Relaxed structures from a DFT study of interstitial H at the Σ3 (111)[1-10] symmetric tilt grain boundary in fluorite NiSi2

They can include metastable forms and reference structures, such as a clean host or a free molecule. Learned potentials proposed many of the starting structures, and made any amorphous part.

A periodic cell (HNi70Si140), relaxed in r2SCAN with the first 14 atoms held:
211
Lattice="9.5214 -3.2983 0 7.6171 6.5966 0 0 0 32.7343" pbc="T T T"
Si 1.904 0 1.201
Si 5.713 0 1.201
Si 9.521 0 1.201
Si 3.809 3.298 1.201
Si 7.617 3.298 1.201
Si 11.426 3.298 1.201
Si 15.234 3.298 1.201
Si 1.904 0 31.534
Si 5.713 0 31.534
Si 9.521 0 31.534
Si 3.809 3.298 31.534
Si 7.617 3.298 31.534
Si 11.426 3.298 31.534
Si 15.234 3.298 31.534
Ni 3.808 -1.098 2.08
Ni 7.617 -1.097 2.081
Ni 11.426 -1.098 2.08
Ni 5.712 2.2 2.079
Ni 9.521 2.2 2.079
Ni 13.33 2.201 2.079
Ni 7.616 5.498 2.08
Si 9.521 -2.197 2.654
Si 3.809 1.101 2.657
Si 7.617 1.102 2.656
Si 11.426 1.101 2.655
Si 5.712 4.399 2.657
Si 9.521 4.4 2.656
Si 13.33 4.4 2.656
Si 3.805 -1.108 4.309
Si 7.614 -1.106 4.31
Si 11.423 -1.109 4.31
Si 5.709 2.19 4.309
Si 9.519 2.19 4.309
Si 13.327 2.191 4.309
Si 7.613 5.488 4.309
Ni 9.518 -2.208 5.11
Ni 3.807 1.09 5.112
Ni 7.614 1.094 5.111
Ni 11.425 1.09 5.108
Ni 5.709 4.388 5.111
Ni 9.519 4.388 5.109
Ni 13.328 4.39 5.109
Si 1.901 -0.01 5.83
Si 5.711 -0.009 5.832
Si 9.518 -0.009 5.827
Si 3.806 3.288 5.833
Si 7.614 3.291 5.834
Si 11.423 3.289 5.829
Si 15.23 3.288 5.831
Si 9.516 -2.215 7.414
Si 3.805 1.082 7.416
Si 7.612 1.089 7.415
Si 11.422 1.084 7.412
Si 5.705 4.381 7.415
Si 9.517 4.383 7.413
Si 13.327 4.382 7.413
Ni 1.9 -0.018 8.178
Ni 5.712 -0.016 8.183
Ni 9.517 -0.014 8.172
Ni 3.803 3.279 8.185
Ni 7.612 3.29 8.187
Ni 11.423 3.283 8.177
Ni 15.229 3.279 8.18
Si 3.806 -1.115 8.943
Si 7.618 -1.118 8.944
Si 11.418 -1.118 8.944
Si 9.518 2.184 8.941
Si 13.326 2.181 8.947
Si 5.712 2.183 8.951
Si 7.614 5.487 8.957
Si 1.902 -0.023 10.526
Si 5.712 -0.023 10.528
Si 9.516 -0.019 10.518
Si 3.805 3.272 10.531
Si 7.609 3.287 10.534
Si 11.42 3.276 10.524
Si 15.225 3.271 10.528
Ni 7.619 -1.127 11.248
Ni 11.414 -1.124 11.248
Ni 9.512 2.179 11.243
Ni 3.805 -1.121 11.25
Ni 5.712 2.174 11.26
Ni 13.32 2.172 11.257
Ni 7.611 5.49 11.273
Si 9.518 4.378 12.05
Si 13.325 4.373 12.048
Si 9.517 -2.214 12.08
Si 3.805 1.078 12.05
Si 7.616 1.074 12.055
Si 11.414 1.075 12.054
Si 5.706 4.375 12.057
Si 3.808 -1.135 13.699
Si 7.594 -1.131 13.659
Si 11.436 -1.129 13.659
Si 5.715 2.161 13.715
Si 9.514 2.182 13.675
Si 13.312 2.154 13.706
Si 7.609 5.467 13.716
Ni 9.516 -2.211 14.348
Ni 7.625 1.048 14.292
Ni 11.403 1.05 14.291
Ni 3.803 1.07 14.281
Ni 5.707 4.362 14.286
Ni 9.516 4.369 14.28
Ni 13.325 4.361 14.279
Si 1.931 -0.051 15.163
Si 5.705 -0.032 15.169
Si 9.516 0.028 15.207
Si 15.198 3.245 15.163
Si 3.803 3.268 15.17
Si 7.616 3.26 15.168
Si 11.418 3.265 15.169
H 9.518 -1.693 15.787
Si 1.903 -0.005 17.572
Si 5.712 -0.003 17.573
Si 9.518 0.031 17.614
Si 13.323 -0.002 17.574
Si 7.614 3.294 17.572
Si 11.423 3.294 17.572
Si 15.229 3.293 17.572
Ni 9.518 -2.197 18.449
Ni 3.805 1.094 18.45
Ni 7.609 1.101 18.464
Ni 11.428 1.101 18.465
Ni 5.71 4.394 18.45
Ni 9.517 4.394 18.452
Ni 13.328 4.394 18.451
Si 3.806 -1.104 19.027
Si 7.611 -1.102 19.036
Si 11.426 -1.103 19.035
Si 5.705 2.197 19.034
Si 9.518 2.202 19.044
Si 13.331 2.198 19.034
Si 7.613 5.495 19.028
Si 9.52 -2.197 20.681
Si 3.808 1.1 20.681
Si 7.614 1.102 20.691
Si 11.427 1.102 20.692
Si 5.711 4.398 20.681
Si 9.52 4.4 20.683
Si 13.33 4.398 20.682
Ni 3.808 -1.099 21.481
Ni 7.616 -1.099 21.485
Ni 11.425 -1.1 21.485
Ni 5.709 2.201 21.487
Ni 9.52 2.2 21.488
Ni 13.331 2.201 21.487
Ni 7.615 5.498 21.481
Si 1.904 0 22.205
Si 5.711 0.001 22.206
Si 9.521 0 22.207
Si 13.329 0.002 22.208
Si 7.615 3.3 22.207
Si 11.426 3.3 22.207
Si 15.235 3.299 22.207
Si 3.807 -1.099 23.788
Si 7.615 -1.099 23.79
Si 11.424 -1.099 23.79
Si 5.71 2.2 23.791
Si 9.519 2.2 23.792
Si 13.329 2.2 23.791
Si 7.615 5.498 23.788
Ni 1.901 -0.001 24.554
Ni 5.71 0 24.555
Ni 9.518 0 24.556
Ni 13.326 0.001 24.557
Ni 7.613 3.3 24.556
Ni 11.423 3.299 24.556
Ni 15.232 3.299 24.557
Si 9.518 -2.199 25.322
Si 3.804 1.099 25.322
Si 7.613 1.1 25.321
Si 11.421 1.1 25.322
Si 5.708 4.398 25.322
Si 9.517 4.398 25.322
Si 13.326 4.398 25.322
Si 1.9 -0.001 26.905
Si 5.708 -0.001 26.905
Si 9.517 -0.001 26.905
Si 13.325 -0.001 26.906
Si 7.612 3.298 26.905
Si 11.421 3.298 26.906
Si 15.23 3.298 26.906
Ni 9.517 -2.199 27.626
Ni 3.804 1.098 27.626
Ni 7.612 1.099 27.626
Ni 11.421 1.099 27.627
Ni 5.708 4.397 27.627
Ni 9.517 4.397 27.627
Ni 13.326 4.397 27.627
Si 3.804 -1.101 28.427
Si 7.613 -1.1 28.427
Si 11.421 -1.1 28.427
Si 5.708 2.198 28.427
Si 9.516 2.198 28.427
Si 13.325 2.198 28.427
Si 7.612 5.496 28.427
Si 9.521 -2.196 30.08
Si 3.808 1.102 30.08
Si 7.617 1.102 30.08
Si 11.425 1.102 30.08
Si 5.712 4.4 30.08
Si 9.521 4.4 30.08
Si 13.33 4.4 30.08
Ni 3.808 -1.097 30.656
Ni 7.617 -1.098 30.656
Ni 11.425 -1.097 30.656
Ni 5.712 2.201 30.656
Ni 9.521 2.201 30.656
Ni 13.329 2.201 30.656
Ni 7.617 5.499 30.656

A periodic cell (HNi70Si140), relaxed in r2SCAN with the first 14 atoms held:
211
Lattice="9.5214 -3.2983 0 7.6171 6.5966 0 0 0 32.7343" pbc="T T T"
Si 1.904 0 1.201
Si 5.713 0 1.201
Si 9.521 0 1.201
Si 3.809 3.298 1.201
Si 7.617 3.298 1.201
Si 11.426 3.298 1.201
Si 15.234 3.298 1.201
Si 1.904 0 31.534
Si 5.713 0 31.534
Si 9.521 0 31.534
Si 3.809 3.298 31.534
Si 7.617 3.298 31.534
Si 11.426 3.298 31.534
Si 15.234 3.298 31.534
Ni 3.809 -1.098 2.081
Ni 7.618 -1.097 2.079
Ni 11.426 -1.097 2.08
Ni 5.714 2.201 2.08
Ni 9.522 2.201 2.079
Ni 13.331 2.201 2.08
Ni 7.618 5.499 2.08
Si 9.523 -2.196 2.655
Si 3.81 1.102 2.654
Si 7.619 1.102 2.657
Si 11.427 1.102 2.657
Si 5.714 4.4 2.656
Si 9.522 4.4 2.657
Si 13.331 4.401 2.656
Si 3.811 -1.105 4.31
Si 7.62 -1.104 4.309
Si 11.43 -1.104 4.31
Si 5.718 2.193 4.31
Si 9.525 2.193 4.309
Si 13.334 2.194 4.309
Si 7.621 5.493 4.309
Ni 9.526 -2.202 5.109
Ni 3.814 1.094 5.11
Ni 7.624 1.094 5.111
Ni 11.431 1.095 5.112
Ni 5.718 4.393 5.109
Ni 9.524 4.391 5.112
Ni 13.334 4.393 5.109
Si 1.908 -0.006 5.827
Si 5.719 -0.005 5.831
Si 9.527 -0.005 5.833
Si 3.814 3.293 5.83
Si 7.62 3.291 5.835
Si 11.43 3.294 5.832
Si 15.239 3.293 5.829
Si 9.527 -2.208 7.413
Si 3.817 1.09 7.414
Si 7.626 1.088 7.416
Si 11.433 1.091 7.416
Si 5.719 4.388 7.414
Si 9.524 4.385 7.416
Si 13.336 4.389 7.414
Ni 1.911 -0.011 8.173
Ni 5.724 -0.009 8.181
Ni 9.532 -0.01 8.186
Ni 3.819 3.289 8.179
Ni 7.62 3.283 8.188
Ni 11.432 3.291 8.183
Ni 15.241 3.29 8.178
Si 3.818 -1.105 8.944
Si 7.629 -1.109 8.948
Si 11.439 -1.112 8.945
Si 13.339 2.189 8.944
Si 7.626 5.487 8.941
Si 5.718 2.186 8.959
Si 9.53 2.19 8.951
Si 1.913 -0.016 10.519
Si 5.731 -0.015 10.529
Si 9.535 -0.01 10.531
Si 3.82 3.287 10.527
Si 7.621 3.277 10.535
Si 11.435 3.289 10.529
Si 15.246 3.284 10.524
Ni 3.82 -1.105 11.248
Ni 11.442 -1.118 11.249
Ni 7.628 5.479 11.243
Ni 7.635 -1.115 11.258
Ni 5.711 2.176 11.275
Ni 9.532 2.189 11.26
Ni 13.339 2.186 11.252
Si 13.343 4.386 12.049
Si 9.538 -2.218 12.055
Si 3.813 1.082 12.081
Si 7.63 1.085 12.058
Si 11.437 1.086 12.051
Si 5.722 4.384 12.051
Si 9.534 4.389 12.056
Si 3.832 -1.131 13.659
Si 7.65 -1.12 13.707
Si 11.431 -1.103 13.659
Si 5.729 2.179 13.718
Si 9.538 2.193 13.716
Si 13.346 2.189 13.7
Si 7.62 5.471 13.675
Ni 9.562 -2.221 14.292
Ni 3.809 1.074 14.348
Ni 7.639 1.086 14.287
Ni 11.441 1.082 14.282
Ni 5.728 4.381 14.281
Ni 9.549 4.404 14.292
Ni 13.35 4.385 14.28
Si 1.872 -0.044 15.208
Si 5.766 -0.029 15.164
Si 9.54 -0.014 15.171
Si 13.351 0.024 15.164
Si 7.64 3.293 15.169
Si 11.445 3.284 15.169
Si 15.256 3.284 15.17
H 3.36 0.813 15.788
Si 1.874 -0.043 17.615
Si 5.714 -0.026 17.573
Si 9.521 -0.029 17.575
Si 3.809 3.275 17.573
Si 7.617 3.273 17.573
Si 11.424 3.275 17.574
Si 15.234 3.274 17.573
Ni 9.514 -2.224 18.466
Ni 3.803 1.069 18.451
Ni 7.616 1.072 18.451
Ni 11.426 1.072 18.45
Ni 5.712 4.369 18.453
Ni 9.519 4.363 18.465
Ni 13.328 4.371 18.452
Si 3.807 -1.13 19.037
Si 7.611 -1.125 19.034
Si 11.422 -1.125 19.037
Si 5.71 2.17 19.03
Si 9.52 2.165 19.035
Si 13.329 2.171 19.027
Si 7.61 5.465 19.044
Si 9.521 -2.217 20.693
Si 3.81 1.079 20.682
Si 7.62 1.08 20.682
Si 11.427 1.08 20.682
Si 5.714 4.377 20.684
Si 9.523 4.375 20.692
Si 13.331 4.379 20.683
Ni 3.81 -1.119 21.486
Ni 7.616 -1.118 21.487
Ni 11.428 -1.118 21.486
Ni 5.714 2.179 21.482
Ni 9.523 2.176 21.488
Ni 13.331 2.18 21.482
Ni 7.618 5.477 21.488
Si 1.906 -0.019 22.208
Si 5.714 -0.018 22.208
Si 9.523 -0.02 22.209
Si 3.811 3.28 22.206
Si 7.619 3.277 22.208
Si 11.428 3.278 22.207
Si 15.235 3.279 22.207
Si 3.809 -1.114 23.791
Si 7.617 -1.114 23.791
Si 11.427 -1.114 23.791
Si 5.713 2.183 23.789
Si 9.522 2.183 23.792
Si 13.331 2.184 23.788
Si 7.617 5.482 23.792
Ni 1.904 -0.015 24.557
Ni 5.712 -0.014 24.557
Ni 9.521 -0.016 24.558
Ni 3.809 3.284 24.555
Ni 7.616 3.282 24.557
Ni 11.426 3.283 24.556
Ni 15.233 3.284 24.556
Si 9.519 -2.214 25.323
Si 3.807 1.086 25.322
Si 7.615 1.085 25.323
Si 11.424 1.085 25.322
Si 5.711 4.383 25.322
Si 9.52 4.383 25.322
Si 13.328 4.384 25.323
Si 1.901 -0.01 26.906
Si 5.71 -0.01 26.906
Si 9.518 -0.011 26.907
Si 3.806 3.288 26.905
Si 7.614 3.288 26.906
Si 11.423 3.288 26.906
Si 15.231 3.288 26.906
Ni 9.519 -2.209 27.628
Ni 3.806 1.09 27.627
Ni 7.615 1.089 27.628
Ni 11.423 1.09 27.627
Ni 5.71 4.388 27.627
Ni 9.519 4.388 27.627
Ni 13.327 4.388 27.627
Si 3.806 -1.108 28.427
Si 7.614 -1.109 28.427
Si 11.423 -1.109 28.427
Si 5.71 2.19 28.427
Si 9.519 2.189 28.427
Si 13.327 2.19 28.427
Si 7.614 5.487 28.427
Si 9.521 -2.198 30.081
Si 3.808 1.101 30.08
Si 7.617 1.101 30.08
Si 11.425 1.101 30.08
Si 5.712 4.399 30.08
Si 9.521 4.399 30.08
Si 13.33 4.399 30.08
Ni 3.808 -1.098 30.656
Ni 7.617 -1.098 30.656
Ni 11.425 -1.098 30.656
Ni 5.712 2.2 30.656
Ni 9.521 2.2 30.656
Ni 13.33 2.2 30.656
Ni 7.617 5.498 30.656

A periodic cell (HNi70Si140), relaxed in r2SCAN with the first 14 atoms held:
211
Lattice="9.5214 -3.2983 0 7.6171 6.5966 0 0 0 32.7343" pbc="T T T"
Si 1.904 0 1.201
Si 5.713 0 1.201
Si 9.521 0 1.201
Si 3.809 3.298 1.201
Si 7.617 3.298 1.201
Si 11.426 3.298 1.201
Si 15.234 3.298 1.201
Si 1.904 0 31.534
Si 5.713 0 31.534
Si 9.521 0 31.534
Si 3.809 3.298 31.534
Si 7.617 3.298 31.534
Si 11.426 3.298 31.534
Si 15.234 3.298 31.534
Ni 3.809 -1.098 2.078
Ni 7.616 -1.098 2.079
Ni 11.425 -1.098 2.079
Ni 5.713 2.201 2.077
Ni 9.522 2.2 2.075
Ni 13.33 2.2 2.078
Ni 7.618 5.5 2.076
Si 9.522 -2.196 2.654
Si 3.809 1.101 2.651
Si 7.618 1.101 2.653
Si 11.426 1.102 2.654
Si 5.715 4.4 2.651
Si 9.522 4.398 2.651
Si 13.331 4.399 2.656
Si 3.81 -1.109 4.306
Si 7.616 -1.107 4.308
Si 11.426 -1.106 4.307
Si 5.714 2.193 4.305
Si 9.523 2.189 4.304
Si 13.331 2.191 4.307
Si 7.621 5.493 4.305
Ni 9.521 -2.203 5.109
Ni 3.811 1.091 5.102
Ni 7.618 1.093 5.105
Ni 11.427 1.093 5.109
Ni 5.72 4.394 5.101
Ni 9.524 4.385 5.102
Ni 13.331 4.388 5.11
Si 1.905 -0.011 5.816
Si 5.715 -0.009 5.824
Si 9.521 -0.005 5.828
Si 3.814 3.292 5.816
Si 7.619 3.291 5.828
Si 11.427 3.29 5.831
Si 15.236 3.291 5.83
Si 9.522 -2.211 7.411
Si 3.811 1.085 7.404
Si 7.62 1.087 7.41
Si 11.428 1.089 7.411
Si 5.72 4.39 7.405
Si 9.523 4.376 7.407
Si 13.332 4.383 7.413
Ni 1.905 -0.024 8.155
Ni 5.716 -0.013 8.169
Ni 9.523 -0.01 8.18
Ni 3.82 3.29 8.155
Ni 7.619 3.285 8.181
Ni 11.428 3.283 8.185
Ni 15.238 3.286 8.183
Si 3.811 -1.113 8.939
Si 7.626 -1.114 8.944
Si 11.437 -1.117 8.902
Si 5.715 2.186 8.939
Si 13.336 2.185 8.946
Si 7.619 5.483 8.946
Si 9.525 2.186 8.951
Si 1.902 -0.036 10.499
Si 5.738 -0.033 10.503
Si 9.536 -0.021 10.539
Si 3.825 3.292 10.5
Si 7.62 3.28 10.529
Si 11.427 3.268 10.537
Si 15.243 3.286 10.537
Ni 3.811 -1.122 11.246
Ni 11.454 -1.133 11.165
Ni 5.716 2.176 11.248
Ni 7.623 -1.115 11.253
Ni 9.52 2.184 11.258
Ni 13.335 2.182 11.253
Ni 7.616 5.476 11.254
Si 3.906 1.023 12.034
Si 9.533 -2.203 12.072
Si 7.622 1.083 12.055
Si 11.42 1.067 12.072
Si 5.71 4.38 12.054
Si 9.519 4.383 12.056
Si 13.332 4.378 12.053
H 2.535 1.814 12.598
Si 3.781 -1.11 13.707
Si 7.587 -1.109 13.698
Si 5.684 2.192 13.708
Si 9.494 2.193 13.702
Si 13.305 2.195 13.703
Si 7.59 5.49 13.701
Ni 9.469 -2.216 14.318
Si 11.352 -1.081 14.281
Ni 3.793 1.083 14.325
Ni 7.582 1.096 14.287
Ni 11.397 1.12 14.318
Ni 5.691 4.392 14.285
Ni 9.494 4.387 14.287
Ni 13.301 4.395 14.284
Si 1.87 -0.082 15.223
Si 5.702 -0.018 15.182
Si 9.405 0.047 15.248
Si 13.366 0.038 15.223
Si 7.594 3.297 15.177
Si 11.401 3.306 15.185
Si 15.192 3.288 15.182
Si 1.886 -0.016 17.609
Si 5.696 -0.006 17.585
Si 9.493 -0.001 17.624
Si 13.318 -0.004 17.608
Si 7.6 3.29 17.586
Si 11.407 3.29 17.586
Si 15.216 3.29 17.584
Ni 9.503 -2.208 18.467
Ni 3.79 1.09 18.464
Ni 7.591 1.094 18.478
Ni 11.408 1.09 18.468
Ni 5.699 4.392 18.471
Ni 9.505 4.384 18.473
Ni 13.312 4.389 18.463
Si 3.793 -1.111 19.044
Si 7.596 -1.109 19.048
Si 11.409 -1.11 19.049
Si 5.692 2.192 19.049
Si 13.314 2.193 19.044
Si 7.601 5.487 19.047
Si 9.502 2.189 19.051
Si 9.509 -2.204 20.697
Si 3.797 1.095 20.695
Si 7.602 1.096 20.704
Si 11.414 1.096 20.697
Si 5.701 4.394 20.699
Si 9.51 4.392 20.7
Si 13.318 4.394 20.694
Ni 3.797 -1.104 21.493
Ni 7.605 -1.105 21.495
Ni 11.414 -1.104 21.494
Ni 5.698 2.196 21.498
Ni 9.51 2.193 21.498
Ni 13.318 2.195 21.494
Ni 7.607 5.493 21.497
Si 1.894 -0.004 22.217
Si 5.701 -0.004 22.217
Si 9.511 -0.006 22.218
Si 13.317 -0.003 22.217
Si 7.605 3.294 22.218
Si 11.415 3.295 22.217
Si 15.223 3.294 22.217
Si 3.799 -1.103 23.798
Si 7.608 -1.103 23.799
Si 11.416 -1.103 23.799
Si 5.702 2.196 23.801
Si 9.512 2.195 23.801
Si 13.32 2.196 23.799
Si 7.608 5.494 23.8
Ni 1.895 -0.004 24.564
Ni 5.703 -0.004 24.564
Ni 9.511 -0.004 24.565
Ni 13.318 -0.003 24.565
Ni 7.606 3.295 24.564
Ni 11.415 3.295 24.564
Ni 15.224 3.294 24.564
Si 9.511 -2.203 25.329
Si 3.798 1.096 25.329
Si 7.606 1.095 25.329
Si 11.414 1.096 25.33
Si 5.701 4.394 25.329
Si 9.51 4.394 25.329
Si 13.319 4.394 25.329
Si 1.895 -0.003 26.912
Si 5.704 -0.003 26.912
Si 9.512 -0.003 26.913
Si 13.32 -0.003 26.913
Si 7.608 3.295 26.913
Si 11.416 3.295 26.912
Si 15.225 3.295 26.913
Ni 9.513 -2.202 27.633
Ni 3.8 1.097 27.633
Ni 7.608 1.096 27.633
Ni 11.417 1.097 27.633
Ni 5.704 4.395 27.633
Ni 9.513 4.395 27.633
Ni 13.321 4.395 27.633
Si 3.8 -1.103 28.431
Si 7.609 -1.103 28.431
Si 11.417 -1.103 28.431
Si 5.705 2.196 28.431
Si 9.513 2.196 28.431
Si 13.322 2.196 28.431
Si 7.609 5.494 28.431
Si 9.52 -2.197 30.084
Si 3.807 1.102 30.084
Si 7.616 1.101 30.084
Si 11.424 1.102 30.084
Si 5.712 4.4 30.084
Si 9.52 4.4 30.084
Si 13.329 4.4 30.084
Ni 3.808 -1.098 30.659
Ni 7.616 -1.098 30.659
Ni 11.425 -1.098 30.659
Ni 5.712 2.2 30.659
Ni 9.52 2.201 30.659
Ni 13.329 2.2 30.659
Ni 7.616 5.499 30.659

A periodic cell (HNi70Si140), relaxed in r2SCAN with the first 14 atoms held:
211
Lattice="9.5214 -3.2983 0 7.6171 6.5966 0 0 0 32.7343" pbc="T T T"
Si 1.904 0 1.201
Si 5.713 0 1.201
Si 9.521 0 1.201
Si 3.809 3.298 1.201
Si 7.617 3.298 1.201
Si 11.426 3.298 1.201
Si 15.234 3.298 1.201
Si 1.904 0 31.534
Si 5.713 0 31.534
Si 9.521 0 31.534
Si 3.809 3.298 31.534
Si 7.617 3.298 31.534
Si 11.426 3.298 31.534
Si 15.234 3.298 31.534
Ni 3.81 -1.098 2.079
Ni 7.617 -1.099 2.079
Ni 11.426 -1.098 2.08
Ni 5.712 2.201 2.076
Ni 9.522 2.199 2.075
Ni 13.33 2.2 2.078
Ni 7.619 5.499 2.076
Si 7.618 1.101 2.65
Si 9.523 -2.198 2.654
Si 3.809 1.1 2.653
Si 11.427 1.101 2.653
Si 5.715 4.4 2.651
Si 9.523 4.398 2.651
Si 13.331 4.398 2.655
Si 3.815 -1.11 4.308
Si 7.621 -1.109 4.308
Si 11.43 -1.109 4.308
Si 5.715 2.193 4.304
Si 9.527 2.186 4.303
Si 13.336 2.189 4.307
Si 7.627 5.49 4.304
Ni 9.527 -2.207 5.11
Ni 3.815 1.089 5.109
Ni 7.619 1.093 5.098
Ni 11.433 1.09 5.107
Ni 5.725 4.393 5.102
Ni 9.53 4.382 5.101
Ni 13.336 4.386 5.11
Si 1.91 -0.016 5.818
Si 5.721 -0.011 5.825
Si 9.523 -0.006 5.819
Si 3.821 3.291 5.818
Si 7.625 3.289 5.826
Si 11.432 3.286 5.831
Si 15.241 3.289 5.832
Si 9.531 -2.214 7.411
Si 3.817 1.082 7.41
Si 7.622 1.087 7.403
Si 11.437 1.082 7.41
Si 5.73 4.388 7.407
Si 9.534 4.372 7.407
Si 13.34 4.377 7.414
Ni 1.912 -0.03 8.16
Ni 5.725 -0.02 8.17
Ni 9.52 -0.007 8.162
Ni 3.832 3.288 8.159
Ni 7.63 3.283 8.179
Ni 11.438 3.275 8.183
Ni 15.246 3.284 8.186
Si 3.818 -1.123 8.937
Si 7.637 -1.117 8.945
Si 11.436 -1.115 8.883
Si 5.727 2.182 8.935
Si 9.534 2.181 8.952
Si 13.345 2.182 8.953
Si 7.626 5.48 8.951
Si 1.912 -0.031 10.517
Si 5.758 -0.045 10.502
Si 9.55 -0.027 10.528
Si 11.443 3.25 10.538
Si 3.827 3.283 10.516
Si 7.64 3.277 10.527
Si 15.26 3.282 10.542
Ni 11.456 -1.132 11.12
Ni 3.83 -1.142 11.241
Ni 5.744 2.169 11.239
Ni 7.643 -1.123 11.259
Ni 9.539 2.173 11.263
Ni 13.35 2.174 11.262
Ni 7.628 5.47 11.261
Si 3.888 1.035 11.924
Si 9.578 -2.195 12.087
Si 11.437 1.027 12.086
Si 7.64 1.074 12.054
Si 5.722 4.371 12.051
Si 9.533 4.377 12.052
Si 13.35 4.37 12.053
H 2.821 1.636 13.079
Si 3.785 -1.129 13.683
Si 7.591 -1.11 13.696
Si 5.7 2.202 13.68
Si 9.496 2.191 13.699
Si 13.301 2.196 13.703
Si 7.59 5.496 13.698
Ni 3.773 1.095 14.242
Ni 9.465 -2.215 14.336
Ni 7.573 1.101 14.286
Ni 11.395 1.126 14.335
Ni 5.692 4.396 14.285
Ni 9.491 4.385 14.285
Ni 13.3 4.398 14.287
Si 11.326 -1.063 14.402
Si 1.86 -0.1 15.24
Si 5.675 0 15.157
Si 13.377 0.056 15.24
Si 7.591 3.3 15.174
Si 11.398 3.314 15.185
Si 15.185 3.287 15.183
Si 9.37 0.068 15.268
Si 1.882 -0.016 17.617
Si 5.684 0.001 17.573
Si 9.488 0.002 17.636
Si 13.317 0 17.617
Si 7.593 3.292 17.585
Si 11.402 3.294 17.586
Si 15.212 3.293 17.585
Ni 9.498 -2.205 18.47
Ni 3.784 1.093 18.462
Ni 7.581 1.096 18.477
Ni 11.405 1.094 18.47
Ni 5.695 4.396 18.475
Ni 9.5 4.384 18.475
Ni 13.307 4.396 18.458
Si 3.789 -1.108 19.045
Si 7.589 -1.106 19.048
Si 13.31 2.199 19.045
Si 11.404 -1.106 19.052
Si 5.687 2.195 19.051
Si 9.495 2.19 19.053
Si 7.597 5.489 19.051
Si 9.505 -2.202 20.699
Si 3.793 1.097 20.694
Si 7.598 1.098 20.703
Si 11.41 1.099 20.699
Si 5.699 4.397 20.702
Si 9.506 4.393 20.702
Si 13.315 4.396 20.691
Ni 3.794 -1.102 21.492
Ni 7.602 -1.103 21.496
Ni 11.411 -1.102 21.494
Ni 5.694 2.197 21.498
Ni 9.505 2.193 21.498
Ni 13.315 2.199 21.493
Ni 7.604 5.495 21.499
Si 1.892 -0.002 22.218
Si 5.698 -0.003 22.218
Si 9.507 -0.005 22.218
Si 13.314 0 22.218
Si 7.602 3.295 22.219
Si 11.411 3.296 22.217
Si 15.22 3.296 22.218
Si 3.797 -1.101 23.798
Si 7.605 -1.102 23.8
Si 11.414 -1.102 23.799
Si 5.699 2.197 23.802
Si 9.509 2.196 23.802
Si 13.318 2.198 23.799
Si 7.606 5.495 23.802
Ni 1.893 -0.002 24.565
Ni 5.7 -0.003 24.564
Ni 9.509 -0.004 24.565
Ni 13.316 -0.001 24.565
Ni 7.604 3.295 24.565
Ni 11.413 3.297 24.563
Ni 15.222 3.296 24.565
Si 9.509 -2.202 25.33
Si 3.796 1.098 25.33
Si 7.604 1.096 25.33
Si 11.412 1.098 25.33
Si 5.699 4.395 25.33
Si 9.508 4.395 25.33
Si 13.317 4.395 25.33
Si 1.894 -0.002 26.913
Si 5.702 -0.003 26.913
Si 9.511 -0.003 26.913
Si 13.319 -0.002 26.913
Si 7.606 3.296 26.913
Si 11.415 3.296 26.912
Si 15.223 3.296 26.913
Ni 9.512 -2.201 27.634
Ni 3.799 1.098 27.634
Ni 7.607 1.097 27.633
Ni 11.415 1.097 27.633
Ni 5.703 4.395 27.633
Ni 9.511 4.395 27.633
Ni 13.32 4.396 27.633
Si 3.799 -1.102 28.431
Si 7.608 -1.102 28.431
Si 11.416 -1.102 28.432
Si 5.704 2.196 28.431
Si 9.512 2.196 28.431
Si 13.32 2.196 28.431
Si 7.608 5.494 28.431
Si 9.52 -2.197 30.085
Si 3.807 1.102 30.084
Si 7.616 1.101 30.084
Si 11.424 1.102 30.084
Si 5.711 4.4 30.084
Si 9.52 4.4 30.084
Si 13.328 4.4 30.084
Ni 3.808 -1.098 30.659
Ni 7.616 -1.098 30.659
Ni 11.425 -1.098 30.66
Ni 5.712 2.2 30.659
Ni 9.52 2.201 30.659
Ni 13.329 2.201 30.659
Ni 7.616 5.499 30.659
